Relaxed structures from a DFT study of Sb substituting for Si at the coincidence interface of tetragonal MoSi2(110) with Ti-terminated TiN(111)

They can include metastable forms and reference structures, such as a clean host or a free molecule. Learned potentials proposed many of the starting structures, and made any amorphous part.

A periodic cell (Mo24N27SbSi47Ti36), relaxed in r2SCAN with the first 30 atoms held:
135
Lattice="9.0347 0 0 4.4959 7.8367 0 1.122 0.6498 23.1592" pbc="T T T"
N 4.575 0.824 18.735
N 7.619 0.826 18.731
N 10.599 6.022 18.735
N 1.582 0.815 18.808
N 3.077 3.427 18.798
N 6.093 3.426 18.796
N 9.101 3.43 18.808
N 4.576 6.045 18.796
N 7.597 6.046 18.795
Ti 10.593 7.781 19.708
Ti 4.598 2.538 19.904
Ti 7.581 2.529 19.942
Ti 9.111 5.201 19.949
Ti 12.098 5.189 19.904
Ti 7.618 7.779 19.949
Ti 13.574 7.781 19.942
Ti 10.602 2.553 20.034
Ti 6.102 5.18 20.008
Si 3.794 1.314 22.154
Si 8.425 1.292 22.162
Si 6.063 2.586 22.18
Si 10.635 5.101 22.154
Si 12.868 6.437 22.18
Si 8.304 6.455 22.191
Mo 10.596 7.782 22.228
Mo 3.839 3.869 22.322
Mo 8.341 3.868 22.303
Mo 6.079 7.775 22.303
Si 10.629 2.568 22.502
Si 6.068 5.16 22.481
Mo 3.842 1.247 1.334
Si 6.099 2.559 1.339
Si 8.345 3.866 1.338
Mo 10.601 5.176 1.334
Si 3.828 6.48 1.338
Si 8.355 6.484 1.29
Si 6.079 7.779 1.338
Si 10.587 7.777 1.283
Mo 8.341 1.244 1.375
Si 1.604 2.574 1.408
Si 3.811 3.853 1.4
Mo 6.104 5.181 1.374
Si 2.727 0.6 3.6
Si 7.224 0.597 3.602
Si 4.953 1.89 3.598
Si 9.464 1.894 3.612
Mo 2.704 3.211 3.618
Mo 7.22 3.209 3.612
Si 4.979 4.529 3.621
Si 9.485 4.53 3.6
Si 7.206 5.819 3.615
Si 11.711 5.82 3.598
Mo 4.949 7.129 3.612
Mo 9.465 7.127 3.598
Mo 8.343 1.244 5.85
Mo 3.833 1.251 5.864
Si 6.099 2.568 5.869
Si 10.627 2.567 5.853
Si 3.83 3.864 5.861
Si 8.325 3.86 5.872
Mo 6.086 5.17 5.875
Mo 10.601 5.166 5.864
Si 8.346 6.479 5.853
Si 12.871 6.476 5.869
Si 6.064 7.765 5.872
Si 10.568 7.766 5.85
Si 9.425 1.871 8.02
Si 2.718 0.587 8.133
Si 7.231 0.6 8.073
Si 4.957 1.901 8.139
Mo 2.727 3.225 8.088
Mo 7.213 3.213 8.143
Si 9.47 4.529 8.133
Si 11.724 5.818 8.139
Mo 4.949 7.121 8.143
Mo 9.446 7.116 8.105
Si 4.967 4.522 8.169
Si 7.197 5.813 8.176
Si 10.602 7.786 10.173
Mo 8.285 1.211 10.324
Sb 10.578 2.539 10.314
Mo 3.88 1.22 10.354
Mo 6.066 5.158 10.416
Mo 10.597 5.222 10.354
Si 6.113 2.489 10.499
Si 3.872 3.888 10.469
Si 8.254 3.872 10.486
Si 8.384 6.501 10.487
Si 12.809 6.528 10.5
Si 6.039 7.696 10.487
Ti 4.614 2.593 12.739
Ti 9.077 5.178 12.74
Ti 12.152 5.177 12.739
Ti 7.58 7.762 12.739
Ti 10.59 7.78 12.662
Ti 7.589 2.581 12.771
Ti 10.637 2.575 12.841
Ti 13.622 7.765 12.771
Ti 6.098 5.179 12.956
N 3.107 1.682 13.905
N 6.099 1.695 13.886
N 9.11 1.69 13.906
N 4.579 4.298 13.947
N 7.615 4.298 13.942
N 10.613 4.323 13.905
N 6.089 6.933 13.942
N 9.091 6.911 13.884
N 12.113 6.912 13.886
Ti 1.583 0.801 15.127
Ti 4.602 0.821 15.052
Ti 7.605 0.818 15.063
Ti 3.101 3.442 15.12
Ti 6.094 3.419 15.133
Ti 9.091 3.439 15.126
Ti 4.571 6.049 15.133
Ti 10.609 6.047 15.052
Ti 7.607 6.052 15.134
N 4.579 2.56 16.346
N 7.616 2.56 16.348
N 9.108 5.163 16.346
N 12.106 5.163 16.346
N 7.582 7.795 16.347
N 10.597 7.783 16.304
N 13.618 7.797 16.348
N 10.614 2.561 16.354
N 6.094 5.175 16.381
Ti 6.102 1.706 17.544
Ti 9.077 6.903 17.545
Ti 12.123 6.909 17.543
Ti 3.087 1.689 17.589
Ti 9.107 1.687 17.598
Ti 4.595 4.307 17.622
Ti 7.589 4.302 17.637
Ti 10.61 4.302 17.589
Ti 6.081 6.907 17.637

A slab (Mo24N27SbSi47Ti36, net moment 4.4 μB), relaxed in r2SCAN with the first 30 atoms held:
135
Lattice="9.0347 0 0 4.4959 7.8367 0 0 0 33.79" pbc="T T F"
N 1.582 0.814 12.535
N 4.575 0.823 12.461
N 7.62 0.825 12.458
N 3.077 3.426 12.525
N 6.094 3.425 12.522
N 9.102 3.429 12.535
N 4.577 6.044 12.522
N 7.598 6.045 12.522
N 10.599 6.021 12.461
Ti 10.594 7.78 13.434
Ti 4.599 2.537 13.63
Ti 3.063 5.188 13.63
Ti 7.581 2.528 13.669
Ti 6.103 5.179 13.734
Ti 9.111 5.2 13.676
Ti 4.539 7.78 13.669
Ti 7.618 7.778 13.676
Ti 1.567 2.552 13.761
Si 3.794 1.313 15.881
Si 8.425 1.291 15.889
Si 6.064 2.585 15.906
Si 10.635 5.1 15.881
Si 3.833 6.436 15.906
Si 8.305 6.454 15.917
Mo 3.84 3.868 16.049
Mo 8.342 3.867 16.03
Mo 6.08 7.774 16.03
Mo 10.596 7.781 15.954
Si 1.594 2.567 16.229
Si 6.069 5.159 16.208
Sb 7.908 6.224 4.334
Ti 7.6 2.549 6.496
Ti 1.58 2.559 6.512
Ti 4.593 2.564 6.5
Ti 3.083 5.17 6.5
Ti 6.108 5.182 6.489
Ti 9.099 5.16 6.527
Ti 4.567 7.786 6.496
Ti 7.577 7.788 6.527
Ti 10.582 7.773 6.471
N 3.086 1.718 7.622
N 6.099 1.684 7.595
N 9.109 1.687 7.613
N 4.577 4.295 7.604
N 7.591 4.292 7.605
N 10.634 4.284 7.622
N 6.074 6.911 7.605
N 9.093 6.911 7.625
N 12.104 6.915 7.595
Ti 1.584 0.815 8.834
Ti 4.595 0.828 8.808
Ti 7.603 0.815 8.796
Ti 3.084 3.43 8.82
Ti 6.093 3.434 8.817
Ti 9.104 3.43 8.834
Ti 4.584 6.038 8.817
Ti 7.584 6.037 8.819
Ti 10.614 6.036 8.808
N 10.596 7.781 10.04
N 1.576 2.557 10.078
N 4.584 2.565 10.068
N 7.61 2.565 10.064
N 3.079 5.162 10.068
N 6.088 5.17 10.085
N 9.098 5.158 10.067
N 4.586 7.786 10.064
N 7.575 7.787 10.067
Ti 3.086 1.689 11.319
Ti 6.104 1.704 11.268
Ti 9.103 1.683 11.32
Ti 4.594 4.305 11.334
Ti 10.609 4.299 11.319
Ti 9.073 6.899 11.268
Ti 12.124 6.909 11.268
Ti 7.588 4.301 11.351
Ti 6.08 6.904 11.351
Si 2.711 0.594 18.236
Si 7.219 0.593 18.183
Mo 4.967 1.898 18.22
Si 7.223 3.209 18.238
Si 9.473 4.518 18.235
Mo 11.727 5.826 18.22
Si 4.952 7.13 18.238
Si 9.479 7.134 18.19
Mo 9.467 1.894 18.265
Si 2.726 3.223 18.307
Si 4.938 4.504 18.298
Mo 7.229 5.831 18.262
Si 8.353 1.249 20.522
Si 3.853 1.251 20.508
Si 1.561 2.548 20.524
Si 6.082 2.542 20.505
Mo 3.831 3.863 20.514
Mo 8.346 3.864 20.505
Si 6.101 5.178 20.53
Si 10.611 5.182 20.508
Si 3.806 6.473 20.505
Si 8.339 6.474 20.519
Mo 6.078 7.779 20.505
Mo 10.595 7.781 20.49
Si 2.708 0.594 22.784
Si 7.209 0.587 22.789
Mo 4.959 1.91 22.757
Mo 9.484 1.904 22.751
Si 2.711 3.214 22.782
Si 7.226 3.213 22.771
Si 4.952 4.512 22.788
Si 9.472 4.515 22.784
Mo 7.219 5.825 22.772
Mo 11.733 5.813 22.757
Si 4.956 7.131 22.771
Si 9.479 7.134 22.768
Si 8.358 1.252 25.027
Si 1.571 2.554 25.034
Mo 3.832 3.863 25.015
Mo 8.347 3.855 24.999
Mo 6.071 7.784 24.999
Mo 10.621 7.795 24.967
Si 3.866 1.226 25.088
Si 6.072 2.546 25.062
Si 6.112 5.184 25.066
Si 10.596 5.206 25.088
Si 3.804 6.462 25.062
Si 8.347 6.478 25.1
Si 7.205 0.584 27.23
Mo 4.942 1.915 27.232
Mo 9.463 1.892 27.157
Mo 7.225 5.828 27.223
Mo 11.729 5.796 27.232
Si 2.652 0.613 27.298
Si 2.676 3.194 27.265
Si 7.255 3.202 27.263
Si 4.946 4.509 27.251
Si 9.46 4.457 27.298
Si 4.961 7.161 27.263

A slab (Mo24N27SbSi47Ti36, net moment 5.3 μB), relaxed in r2SCAN with the first 30 atoms held:
135
Lattice="9.0347 0 0 4.4959 7.8367 0 0 0 33.79" pbc="T T F"
N 1.582 0.814 12.535
N 4.575 0.823 12.461
N 7.62 0.825 12.458
N 3.077 3.426 12.525
N 6.094 3.425 12.522
N 9.102 3.429 12.535
N 4.577 6.044 12.522
N 7.598 6.045 12.522
N 10.599 6.021 12.461
Ti 10.594 7.78 13.434
Ti 4.599 2.537 13.63
Ti 3.063 5.188 13.63
Ti 7.581 2.528 13.669
Ti 6.103 5.179 13.734
Ti 9.111 5.2 13.676
Ti 4.539 7.78 13.669
Ti 7.618 7.778 13.676
Ti 1.567 2.552 13.761
Si 3.794 1.313 15.881
Si 8.425 1.291 15.889
Si 6.064 2.585 15.906
Si 10.635 5.1 15.881
Si 3.833 6.436 15.906
Si 8.305 6.454 15.917
Mo 3.84 3.868 16.049
Mo 8.342 3.867 16.03
Mo 6.08 7.774 16.03
Mo 10.596 7.781 15.954
Si 1.594 2.567 16.229
Si 6.069 5.159 16.208
Ti 1.579 2.559 6.502
Ti 4.592 2.563 6.504
Ti 7.603 2.562 6.503
Ti 3.082 5.17 6.504
Ti 6.09 5.172 6.505
Ti 9.098 5.17 6.503
Ti 4.579 7.782 6.503
Ti 7.586 7.781 6.503
Ti 10.6 7.784 6.504
N 3.084 1.689 7.61
N 6.098 1.69 7.606
N 9.113 1.69 7.611
N 4.586 4.3 7.612
N 7.597 4.3 7.613
N 10.608 4.297 7.61
N 6.084 6.913 7.613
N 9.094 6.911 7.607
N 12.109 6.911 7.606
Ti 1.583 0.816 8.828
Ti 4.592 0.818 8.804
Ti 7.609 0.818 8.804
Ti 3.081 3.429 8.822
Ti 6.093 3.43 8.821
Ti 9.104 3.43 8.828
Ti 4.581 6.041 8.821
Ti 7.59 6.04 8.821
Ti 10.603 6.038 8.804
N 10.598 7.782 10.044
N 1.576 2.557 10.074
N 4.58 2.564 10.066
N 7.611 2.565 10.067
N 3.077 5.159 10.066
N 6.09 5.172 10.086
N 9.097 5.159 10.066
N 4.586 7.787 10.067
N 7.576 7.786 10.066
Ti 3.087 1.688 11.317
Ti 6.101 1.704 11.27
Ti 9.103 1.684 11.323
Ti 4.595 4.305 11.336
Ti 10.609 4.3 11.317
Ti 9.075 6.9 11.271
Ti 12.122 6.906 11.27
Ti 7.588 4.3 11.351
Ti 6.08 6.904 11.351
Si 2.711 0.594 18.236
Si 7.219 0.593 18.183
Mo 4.968 1.898 18.221
Si 7.223 3.209 18.238
Si 9.473 4.518 18.236
Mo 11.727 5.826 18.22
Si 4.952 7.131 18.238
Si 9.48 7.135 18.19
Mo 9.467 1.894 18.265
Si 2.726 3.223 18.307
Si 4.938 4.504 18.298
Mo 7.23 5.831 18.262
Si 8.355 1.25 20.523
Si 3.854 1.251 20.508
Si 1.561 2.548 20.526
Si 6.083 2.543 20.504
Mo 3.831 3.863 20.514
Mo 8.347 3.863 20.505
Si 6.102 5.178 20.529
Si 10.612 5.182 20.508
Si 3.807 6.473 20.504
Si 8.34 6.474 20.518
Mo 6.079 7.78 20.505
Mo 10.596 7.781 20.49
Si 2.707 0.595 22.783
Si 7.211 0.588 22.791
Mo 4.96 1.91 22.756
Mo 9.483 1.904 22.759
Si 2.71 3.214 22.782
Si 7.228 3.216 22.772
Si 4.951 4.512 22.788
Si 9.473 4.514 22.783
Mo 7.221 5.826 22.77
Mo 11.733 5.814 22.756
Si 4.96 7.131 22.772
Si 9.482 7.136 22.765
Si 8.368 1.258 25.034
Mo 3.828 3.861 25.007
Mo 8.351 3.857 25.007
Mo 6.075 7.786 25.007
Mo 10.626 7.798 24.969
Si 3.873 1.237 25.085
Si 1.563 2.549 25.053
Si 6.071 2.551 25.058
Si 6.111 5.183 25.054
Si 10.609 5.206 25.085
Si 3.808 6.459 25.058
Si 8.345 6.477 25.085
Si 7.164 0.56 27.227
Mo 4.949 1.938 27.234
Mo 9.453 1.886 27.201
Si 4.953 4.513 27.249
Mo 7.224 5.828 27.223
Mo 11.753 5.79 27.234
Si 2.655 0.589 27.286
Si 2.701 3.208 27.275
Si 7.238 3.226 27.263
Si 9.441 4.472 27.285
Si 4.974 7.135 27.263
Sb 9.543 7.171 28.637
